Relaxed crystal structures

Li3YSb2 (P-3m1), relaxed in HSE06:
{"group": "P-3m1", "cell": {"a": 4.52, "c": 7.154}, "sites": [["Y", "1a", 0, 0, 0], ["Li", "1b", 0, 0, 0.5], ["Li", "2d", "1/3", "2/3", 0.6477], ["Sb", "2d", "1/3", "2/3", 0.2493]]}

MgCuSb (F-43m), relaxed in HSE06:
{"group": "F-43m", "cell": {"a": 6.208}, "sites": [["Mg", "4b", 0.5, 0.5, 0.5], ["Sb", "4a", 0, 0, 0], ["Cu", "4c", 0.25, 0.25, 0.25]]}

Li2CuGaSb2 (P-4m2), relaxed in HSE06:
{"group": "P-4m2", "cell": {"a": 4.358, "c": 6.286}, "sites": [["Cu", "1a", 0, 0, 0], ["Ga", "1c", 0.5, 0.5, 0.5], ["Sb", "2g", 0, 0.5, 0.2394], ["Li", "2g", 0, 0.5, 0.7779]]}

Li2CuAlSb2 (P-4m2), relaxed in HSE06:
{"group": "P-4m2", "cell": {"a": 4.347, "c": 6.367}, "sites": [["Cu", "1a", 0, 0, 0], ["Al", "1c", 0.5, 0.5, 0.5], ["Sb", "2g", 0, 0.5, 0.2436], ["Li", "2g", 0, 0.5, 0.7923]]}

CaCuSb (P63/mmc), relaxed in HSE06:
{"group": "P6_3/mmc", "cell": {"a": 4.47, "c": 8.197}, "sites": [["Ca", "2a", 0, 0, 0], ["Cu", "2c", "1/3", "2/3", 0.25], ["Sb", "2d", "1/3", "2/3", 0.75]]}

LiScCu2Sb2 (P-4m2), relaxed in HSE06:
{"group": "P-4m2", "cell": {"a": 4.342, "c": 6.134}, "sites": [["Sc", "1a", 0, 0, 0], ["Li", "1c", 0.5, 0.5, 0.5], ["Sb", "1d", 0, 0, 0.5], ["Sb", "1b", 0.5, 0.5, 0], ["Cu", "2g", 0, 0.5, 0.2614]]}

LiScCu2Sb2 (R3m), relaxed in HSE06:
{"group": "R3m", "cell": {"a": 4.336, "c": 21.437}, "sites": [["Sc", "3a", 0, 0, 0], ["Cu", "3a", 0, 0, 0.1246], ["Sb", "3a", 0, 0, 0.2464], ["Li", "3a", 0, 0, 0.4952], ["Cu", "3a", 0, 0, 0.6202], ["Sb", "3a", 0, 0, 0.7477]]}

CuZnSb (F-43m), relaxed in r2SCAN:
{"group": "F-43m", "cell": {"a": 6.216}, "sites": [["Cu", "4a", 0, 0, 0], ["Zn", "4b", 0.5, 0.5, 0.5], ["Sb", "4c", 0.25, 0.25, 0.25]]}

LiCdSb (F-43m), relaxed in HSE06:
{"group": "F-43m", "cell": {"a": 6.634}, "sites": [["Li", "4b", 0.5, 0.5, 0.5], ["Sb", "4a", 0, 0, 0], ["Cd", "4c", 0.25, 0.25, 0.25]]}

LiBeSb (F-43m), relaxed in HSE06:
{"group": "F-43m", "cell": {"a": 5.853}, "sites": [["Li", "4b", 0.5, 0.5, 0.5], ["Sb", "4a", 0, 0, 0], ["Be", "4c", 0.25, 0.25, 0.25]]}

Li2HgZnSb2 (P-4m2), relaxed in HSE06:
{"group": "P-4m2", "cell": {"a": 4.554, "c": 6.446}, "sites": [["Zn", "1a", 0, 0, 0], ["Hg", "1c", 0.5, 0.5, 0.5], ["Sb", "2g", 0, 0.5, 0.2326], ["Li", "2g", 0, 0.5, 0.7484]]}

LiZnSb (P63mc), relaxed in HSE06:
{"group": "P6_3mc", "cell": {"a": 4.445, "c": 7.166}, "sites": [["Li", "2a", 0, 0, 0.16], ["Zn", "2b", "1/3", "2/3", -0.0129], ["Sb", "2b", "1/3", "2/3", 0.3708]]}
